Relaxed structures: amorphous In54Sn26Zn20 oxide

A learned potential made each cell by melting and quenching, and DFT then relaxed it at 0 K.

A cell of the glass, with its volume free (In22O63Sn11Zn8), relaxed in r2SCAN+rVV10:
104
Lattice="10.9931 0 0 0 10.9931 0 0 0 10.9931" pbc="T T T"
O 3.939 7.622 0.267
O 5.358 1.78 0.575
O 8.861 2.968 0.623
Zn 6.919 3.153 0.557
O 3.257 5.036 0.623
Zn 5.066 6.027 0.638
O 4.119 10.426 0.592
O 2.764 2.235 0.823
O 1.251 9.593 0.842
In 9.899 4.827 0.919
O 8.901 9.149 0.994
O 1.313 6.902 1.074
Sn 6.164 10.984 1.054
Sn 10.713 8.228 1.15
O 0.828 4.132 1.35
Zn 7.708 7.398 1.284
O 10.731 1.358 1.398
Zn 4.23 3.384 1.57
O 5.855 4.407 1.559
O 9.541 6.681 1.56
In 2.993 8.807 1.732
In 1.442 2.253 2.429
Sn 1.999 5.512 2.368
Sn 9.294 2.168 2.634
O 7.291 2.308 2.808
O 9.123 4.233 2.856
O 6.647 10.659 2.888
O 2.949 3.808 3.137
O 7.426 7.702 3.179
O 10.589 8.849 3.179
In 6.966 4.541 3.315
O 2.769 7.183 3.276
O 4.253 9.311 3.33
In 8.398 9.507 3.275
O 9.316 0.36 3.539
O 2.09 0.562 3.505
O 5.187 5.848 3.621
O 10.947 2.569 3.892
O 0.658 5.596 3.993
In 0.214 10.801 4.2
In 6.794 1.144 4.516
Sn 4.541 7.542 4.483
In 0.486 7.546 4.686
Sn 3.412 10.573 4.721
In 4.077 4.334 4.823
In 10.153 4.328 4.809
O 5.926 3.469 4.89
Zn 7.971 7.031 4.944
O 8.124 5.084 5.045
O 1.558 9.352 4.963
O 4.862 0.865 5.188
O 7.784 10.368 5.484
O 8.289 2.315 5.682
O 6.24 7.567 5.692
O 9.634 7.633 5.745
O 3.653 6.111 5.874
O 3.983 8.965 5.93
O 10.922 0.764 6.049
Zn 1.28 2.075 6.241
O 2.921 3.285 6.335
O 2.616 0.357 6.522
Sn 7.189 3.869 6.481
O 0.249 3.881 6.694
In 9.071 0.681 6.831
O 1.144 7.072 6.82
In 2.176 9.121 7.019
In 6.909 9.123 6.961
In 4.146 1.591 7.202
In 2.125 5.205 7.183
Zn 4.896 6.74 7.349
O 6.055 2.389 7.36
O 8.71 4.767 7.523
O 6.118 5.225 7.593
In 10.31 7.725 7.786
O 0.303 9.586 7.811
O 7.74 10.69 8.192
O 5.58 8.262 8.262
Sn 10.235 3.947 8.518
O 8.357 7.893 8.517
O 9.043 2.104 8.626
O 3.635 5.791 8.708
O 4.95 0.361 8.987
Zn 4.923 4.243 8.952
In 6.87 1.558 9.072
O 1.096 5.122 9.077
In 7.599 5.804 9.139
O 2.669 8.724 9.092
O 3.568 2.806 9.203
O 2.003 0.506 9.554
O 6.624 3.662 9.717
Sn 0.973 9.851 9.744
O 0.239 2.721 9.784
O 9.484 5.193 9.922
In 4.689 9.077 9.861
O 0.097 7.96 9.99
In 8.316 9.54 9.961
O 10.139 10.658 9.97
In 2.236 6.792 10.081
Sn 3.669 1.088 10.417
In 1.973 3.695 10.423
Sn 9.806 1.504 10.554
O 7.771 0.703 10.845
O 6.77 6.507 10.888
O 6.465 9.339 10.958
